Relaxed structures from a DFT study of one Cu atom on free-standing monolayer 1T-PtSe2 with one Pt vacancy

They can include metastable forms and reference structures, such as a clean host or a free molecule. Learned potentials proposed many of the starting structures, and made any amorphous part.

A slab (CuPt15Se32, net moment 1 μB), relaxed in r2SCAN+rVV10:
48
Lattice="14.737 0 0 -7.3685 12.7626 0 0 0 17" pbc="T T F"
Se 2.007 1.097 6.665
Se 12.747 1.084 6.691
Se 5.553 1.036 6.827
Se 0 4.231 6.797
Se 11.055 4.225 6.842
Se 3.704 4.257 6.846
Se -1.839 7.402 6.844
Se -3.716 10.6 6.822
Se 3.669 10.566 6.842
Se 9.235 1.015 6.854
Se 7.378 4.251 6.851
Se 1.85 7.409 6.918
Se 5.493 7.433 6.866
Se 9.202 7.48 6.885
Se 0.05 10.592 6.859
Pt 5.64 9.614 7.912
Se -7.296 12.643 7.975
Pt 1.856 3.141 8.099
Pt 12.897 3.128 8.117
Pt -3.654 12.741 8.129
Pt 5.543 3.171 8.163
Pt 9.214 3.161 8.161
Pt -0.011 6.33 8.182
Pt 11.053 6.347 8.176
Pt 7.354 6.369 8.179
Pt -1.848 9.531 8.153
Pt -5.5 9.569 8.206
Pt 0.018 12.724 8.178
Pt 3.681 12.707 8.157
Pt 3.663 6.339 8.262
Pt 1.839 9.512 8.26
Se 0.016 1.981 9.339
Se 7.321 8.556 9.421
Se 3.692 2.103 9.464
Se 7.376 2.097 9.49
Se 11.065 2.09 9.481
Se -1.839 5.233 9.488
Se 1.797 5.196 9.507
Se 5.541 5.287 9.522
Se 9.208 5.29 9.498
Se -0.056 8.453 9.526
Se 5.521 11.573 9.463
Se -5.444 11.653 9.509
Se -1.861 11.66 9.478
Se 1.878 11.664 9.525
Se -3.577 8.429 9.551
Se 3.179 8.177 9.948
Cu 5.085 9.331 10.335

A slab (CuPt15Se32, net moment 1 μB), relaxed in r2SCAN+rVV10:
48
Lattice="14.737 0 0 -7.3685 12.7626 0 0 0 17" pbc="T T F"
Se 1.856 1.095 6.522
Se 12.794 1.1 6.516
Se -3.777 10.563 6.547
Se 3.699 10.569 6.54
Se 5.466 0.997 6.572
Se 9.193 0.999 6.572
Se -0.039 4.191 6.633
Se 3.624 4.17 6.593
Se 7.33 4.168 6.568
Se 11.035 4.172 6.595
Se -1.874 7.377 6.572
Se 1.796 7.378 6.569
Se 5.516 7.399 6.559
Se 9.148 7.397 6.565
Se -0.038 10.575 6.56
Se 7.327 12.448 7.55
Pt 5.483 3.117 7.906
Pt 9.176 3.118 7.907
Pt -0.038 6.34 7.92
Pt 3.663 6.335 7.892
Pt 7.33 6.308 7.886
Pt 10.999 6.336 7.897
Pt -1.908 9.519 7.873
Pt 1.832 9.519 7.872
Pt 5.481 9.463 7.925
Pt 9.174 9.459 7.925
Pt -3.756 12.695 7.878
Pt -0.039 12.696 7.891
Pt 3.676 12.697 7.878
Pt 1.798 3.137 7.973
Pt 12.862 3.137 7.975
Se 3.65 2.043 9.25
Se 7.329 2.056 9.223
Se 5.493 5.256 9.22
Se 9.166 5.256 9.222
Se -3.665 8.43 9.246
Se 3.607 8.438 9.231
Se 7.328 8.44 9.203
Se -0.038 8.474 9.225
Se -5.536 11.547 9.214
Se 5.454 11.548 9.215
Se -1.923 11.638 9.194
Se 1.844 11.638 9.194
Se 11.009 2.044 9.251
Se -1.879 5.273 9.288
Se 1.807 5.277 9.283
Se -0.036 2.235 9.466
Cu -0.037 4.292 10.484

A slab (CuPt15Se32, net moment 1 μB), relaxed in r2SCAN+rVV10:
48
Lattice="14.737 0 0 -7.3685 12.7626 0 0 0 17" pbc="T T F"
Se 1.912 1.049 6.548
Se 12.832 1.049 6.548
Se 5.548 1.044 6.568
Se 9.197 1.044 6.568
Se 0.004 4.221 6.583
Se 3.679 4.216 6.605
Se 7.372 4.192 6.58
Se 11.066 4.216 6.605
Se -1.849 7.414 6.592
Se 1.856 7.414 6.592
Se -3.769 10.588 6.639
Se 0.004 10.595 6.594
Se 3.776 10.588 6.639
Se 5.56 7.48 6.682
Se 9.184 7.48 6.681
Pt 1.839 3.144 7.921
Pt 12.906 3.144 7.921
Pt 5.533 3.153 7.914
Pt 9.211 3.153 7.914
Pt 3.686 6.345 7.937
Pt 11.058 6.345 7.937
Pt 0.004 6.353 7.908
Pt -1.865 9.541 7.916
Pt 1.872 9.541 7.916
Se 7.372 12.602 7.851
Pt -3.674 12.74 7.92
Pt 0.004 12.725 7.912
Pt 3.681 12.739 7.921
Pt 7.372 6.329 7.967
Pt 5.533 9.521 8.069
Pt 9.211 9.521 8.069
Se 0.004 2.051 9.216
Se 7.372 2.088 9.238
Se -1.82 5.268 9.241
Se 1.827 5.268 9.241
Se 0.004 8.47 9.245
Se -1.854 11.673 9.233
Se 1.861 11.673 9.233
Se 3.697 2.1 9.251
Se 11.048 2.101 9.251
Se 5.522 5.262 9.263
Se 9.222 5.262 9.263
Se -3.595 8.433 9.307
Se 3.602 8.433 9.307
Se 7.372 8.507 9.393
Se -5.442 11.574 9.459
Se 5.45 11.573 9.46
Cu 7.373 10.662 10.452

A slab (CuPt15Se32, net moment 1 μB), relaxed in r2SCAN+rVV10:
48
Lattice="14.737 0 0 -7.3685 12.7626 0 0 0 17" pbc="T T F"
Se 1.95 1.088 7.081
Se 12.785 1.086 7.084
Se 5.512 1.024 7.179
Se 9.221 1.022 7.18
Se -0.003 4.214 7.164
Se 3.679 4.208 7.176
Se 7.366 4.225 7.183
Se 11.052 4.207 7.174
Se -1.847 7.405 7.173
Se 1.84 7.405 7.177
Se 5.524 7.441 7.209
Se 9.202 7.443 7.204
Se -3.705 10.592 7.178
Se -0.002 10.605 7.167
Se 3.701 10.588 7.184
Cu 7.364 10.457 7.266
Se 7.37 12.586 8.392
Pt 1.833 3.141 8.495
Pt 12.898 3.142 8.496
Pt 5.525 3.155 8.505
Pt 9.207 3.154 8.505
Pt -0.004 6.341 8.497
Pt 3.675 6.337 8.51
Pt 11.054 6.338 8.504
Pt 7.365 6.355 8.518
Pt -5.502 9.533 8.543
Pt -1.846 9.529 8.499
Pt 1.838 9.528 8.503
Pt 5.498 9.529 8.546
Pt -3.685 12.724 8.498
Pt -0.002 12.724 8.505
Pt 3.682 12.722 8.5
Se -0.003 2.081 9.806
Se 3.68 2.09 9.832
Se 7.366 2.09 9.83
Se 11.051 2.09 9.832
Se -1.837 5.26 9.821
Se 1.826 5.257 9.824
Se 5.522 5.282 9.834
Se 9.21 5.282 9.831
Se -0.006 8.464 9.824
Se 7.366 8.496 9.832
Se -1.863 11.656 9.826
Se 1.858 11.656 9.827
Se -3.572 8.408 9.907
Se 3.554 8.402 9.919
Se -5.446 11.598 9.888
Se 5.445 11.598 9.89

A slab (CuPt15Se32, net moment 1 μB), relaxed in r2SCAN+rVV10:
48
Lattice="14.737 0 0 -7.3685 12.7626 0 0 0 17" pbc="T T F"
Se 2.198 1.283 6.887
Se 5.536 1.087 7.143
Se 3.696 4.273 7.143
Se 9.239 1.074 7.194
Se -0.014 4.262 7.152
Se 7.381 4.276 7.179
Se 11.06 4.256 7.188
Se -1.848 7.456 7.17
Se 1.844 7.464 7.185
Se 5.537 7.486 7.194
Se 9.203 7.473 7.189
Se -3.697 10.642 7.153
Se 0.005 10.65 7.184
Se 3.687 10.652 7.22
Se 12.958 1.001 7.276
Se 7.333 10.744 7.275
Pt 3.673 0.031 8.438
Pt 1.85 3.187 8.436
Pt 7.366 0.013 8.505
Cu 14.728 0.01 8.516
Pt -1.832 3.184 8.505
Pt 5.527 3.206 8.48
Pt 9.217 3.204 8.516
Pt -3.687 6.395 8.504
Pt -0.007 6.387 8.491
Pt 3.682 6.394 8.505
Pt 7.37 6.402 8.516
Pt -5.541 9.606 8.505
Pt -1.853 9.585 8.492
Pt 1.836 9.583 8.528
Pt 5.513 9.601 8.568
Pt 3.692 12.759 8.569
Se 0.032 2.048 9.735
Se -5.591 11.788 9.737
Se 3.677 2.138 9.786
Se 7.358 2.141 9.823
Se -1.839 5.317 9.819
Se 1.826 5.301 9.815
Se 5.52 5.325 9.823
Se 9.212 5.334 9.838
Se -3.695 8.533 9.82
Se -0.017 8.513 9.828
Se -1.877 11.715 9.815
Se 11.06 2.147 9.856
Se 3.668 8.517 9.866
Se 7.376 8.527 9.856
Se 1.83 11.702 9.865
Se 5.179 11.512 10.113

A slab (CuPt15Se32, net moment 1 μB), relaxed in r2SCAN+rVV10:
48
Lattice="14.737 0 0 -7.3685 12.7626 0 0 0 17" pbc="T T F"
Se 2.025 1.127 6.957
Se 12.708 1.126 6.957
Se 5.514 1.021 7.135
Se 9.218 1.021 7.135
Se -0.002 4.189 7.148
Se 7.366 12.518 7.099
Se 3.692 4.204 7.165
Se 7.366 4.213 7.197
Se 11.04 4.204 7.165
Se -1.85 7.382 7.184
Se 1.845 7.382 7.184
Se 5.56 7.439 7.248
Se 9.173 7.439 7.248
Se -3.768 10.546 7.202
Se 3.763 10.546 7.202
Se -0.002 10.562 7.17
Pt 1.826 3.1 8.467
Pt 5.52 3.131 8.502
Pt 9.213 3.131 8.502
Pt 12.906 3.1 8.467
Pt -0.002 6.307 8.495
Pt 3.677 6.323 8.528
Pt 11.055 6.323 8.527
Pt -1.867 9.511 8.502
Pt 1.863 9.511 8.502
Pt -3.706 12.701 8.476
Pt -0.002 12.697 8.479
Pt 3.701 12.701 8.476
Pt 7.366 6.328 8.566
Pt 5.517 9.493 8.647
Pt 9.215 9.493 8.647
Cu 7.366 12.504 9.49
Se 3.666 2.056 9.809
Se 7.366 2.057 9.811
Se 11.067 2.056 9.809
Se -1.822 5.202 9.816
Se 1.818 5.202 9.816
Se -0.002 8.441 9.827
Se -1.874 11.663 9.787
Se 1.87 11.663 9.787
Se -0.002 2.147 9.907
Se 5.512 5.244 9.855
Se 9.221 5.244 9.855
Se -3.619 8.415 9.881
Se 3.615 8.415 9.881
Se 7.366 8.455 9.922
Se -5.307 11.539 10.043
Se 5.302 11.539 10.043

A slab (CuPt15Se32, net moment 1 μB), relaxed in r2SCAN+rVV10:
48
Lattice="14.737 0 0 -7.3685 12.7626 0 0 0 17" pbc="T T F"
Se 5.497 1.011 7.134
Se 9.236 1.011 7.135
Se 1.914 1.124 7.075
Se 12.819 1.124 7.076
Se 3.685 4.2 7.141
Se 11.048 4.2 7.141
Se -1.856 7.398 7.12
Se 1.851 7.398 7.121
Se -3.776 10.578 7.128
Se -0.002 10.595 7.106
Se 3.772 10.577 7.129
Se -0.002 4.236 7.156
Se 7.366 4.187 7.152
Se 5.557 7.399 7.167
Se 9.174 7.4 7.166
Cu 7.367 10.549 7.262
Se 7.367 12.665 8.317
Pt -1.871 9.537 8.425
Pt 1.867 9.536 8.426
Pt -0.002 12.71 8.45
Pt 5.517 3.129 8.474
Pt 9.216 3.129 8.474
Pt 1.836 3.179 8.492
Pt 12.897 3.18 8.492
Pt 3.68 6.334 8.469
Pt 7.366 6.303 8.5
Pt 11.052 6.335 8.468
Pt -0.002 6.363 8.464
Pt 5.55 9.465 8.533
Pt 9.182 9.467 8.533
Pt -3.715 12.714 8.454
Pt 3.712 12.714 8.455
Se 3.672 2.071 9.801
Se 7.367 2.061 9.792
Se 11.061 2.071 9.802
Se -1.833 5.296 9.803
Se 1.827 5.295 9.804
Se 5.509 5.251 9.808
Se 9.224 5.252 9.807
Se -3.615 8.445 9.818
Se 3.609 8.444 9.82
Se 7.367 8.414 9.845
Se -0.003 8.503 9.761
Se -1.879 11.652 9.758
Se 1.874 11.652 9.759
Se -0.002 2.308 9.925
Se -5.459 11.562 9.856
Se 5.455 11.562 9.857

A slab (CuPt15Se32, net moment 1 μB), relaxed in r2SCAN+rVV10:
48
Lattice="14.737 0 0 -7.3685 12.7626 0 0 0 17" pbc="T T F"
Se 1.904 1.103 7.101
Se 12.932 1.019 7.241
Se 5.529 1.067 7.164
Se 9.224 1.064 7.183
Se 11.056 4.247 7.181
Se -0.008 4.254 7.158
Se 3.687 4.258 7.164
Se 7.373 4.258 7.178
Se -1.847 7.444 7.166
Se 1.842 7.446 7.172
Se 5.531 7.459 7.183
Se 9.204 7.453 7.18
Se -3.691 10.633 7.157
Se -0.001 10.638 7.172
Se 3.684 10.638 7.192
Se 7.346 10.694 7.242
Pt 3.672 0.006 8.474
Pt 7.366 0.001 8.499
Cu 14.734 0.001 8.5
Pt -1.838 3.181 8.501
Pt 1.84 3.182 8.475
Pt 5.527 3.193 8.496
Pt 9.212 3.192 8.509
Pt -0.004 6.38 8.491
Pt 3.682 6.382 8.499
Pt 7.368 6.385 8.508
Pt 11.051 6.382 8.5
Pt -1.848 9.573 8.49
Pt 1.837 9.572 8.503
Pt 5.524 9.583 8.525
Pt 9.202 9.583 8.499
Pt 3.692 12.759 8.525
Se 0.018 2.071 9.758
Se 3.68 2.127 9.807
Se 7.365 2.127 9.827
Se 11.055 2.132 9.842
Se -1.84 5.311 9.819
Se 1.833 5.306 9.816
Se 5.522 5.318 9.827
Se 9.211 5.32 9.833
Se -3.692 8.518 9.818
Se -0.008 8.507 9.821
Se 3.677 8.506 9.835
Se 7.372 8.511 9.842
Se -5.567 11.745 9.759
Se -1.86 11.7 9.816
Se 1.835 11.697 9.835
Se 5.459 11.662 9.899

A slab (Pt15Se32), relaxed in r2SCAN+rVV10:
47
Lattice="14.737 0 0 -7.3685 12.7626 0 0 0 17" pbc="T T F"
Se 1.961 1.09 7.089
Se 12.784 1.09 7.089
Se 5.514 1.02 7.21
Se 9.231 1.02 7.21
Se 0.004 4.222 7.163
Se 3.688 4.219 7.204
Se 7.372 4.225 7.214
Se 11.057 4.22 7.204
Se -1.851 7.413 7.178
Se 1.858 7.413 7.178
Se -3.75 10.597 7.204
Se 0.004 10.604 7.191
Se 3.757 10.597 7.204
Se 5.557 7.465 7.252
Se 9.187 7.465 7.252
Se 7.372 12.558 8.393
Pt 1.839 3.142 8.499
Pt 12.905 3.142 8.499
Pt 5.528 3.154 8.532
Pt 9.216 3.155 8.532
Pt 3.688 6.348 8.528
Pt 11.056 6.349 8.528
Pt 0.004 6.352 8.492
Pt -1.866 9.541 8.5
Pt 1.874 9.541 8.5
Pt -3.694 12.727 8.523
Pt 0.004 12.723 8.529
Pt 3.701 12.727 8.523
Pt 7.372 6.353 8.564
Pt 5.547 9.527 8.611
Pt 9.197 9.527 8.611
Se 0.004 2.026 9.759
Se -1.816 5.268 9.83
Se 1.823 5.268 9.83
Se 0.004 8.469 9.83
Se -1.868 11.655 9.844
Se 1.875 11.655 9.844
Se 3.678 2.094 9.851
Se 7.372 2.088 9.855
Se 11.067 2.094 9.851
Se 5.521 5.28 9.866
Se 9.223 5.28 9.866
Se -3.61 8.449 9.882
Se 3.618 8.449 9.882
Se 7.372 8.486 9.893
Se -5.48 11.62 9.911
Se 5.488 11.619 9.91
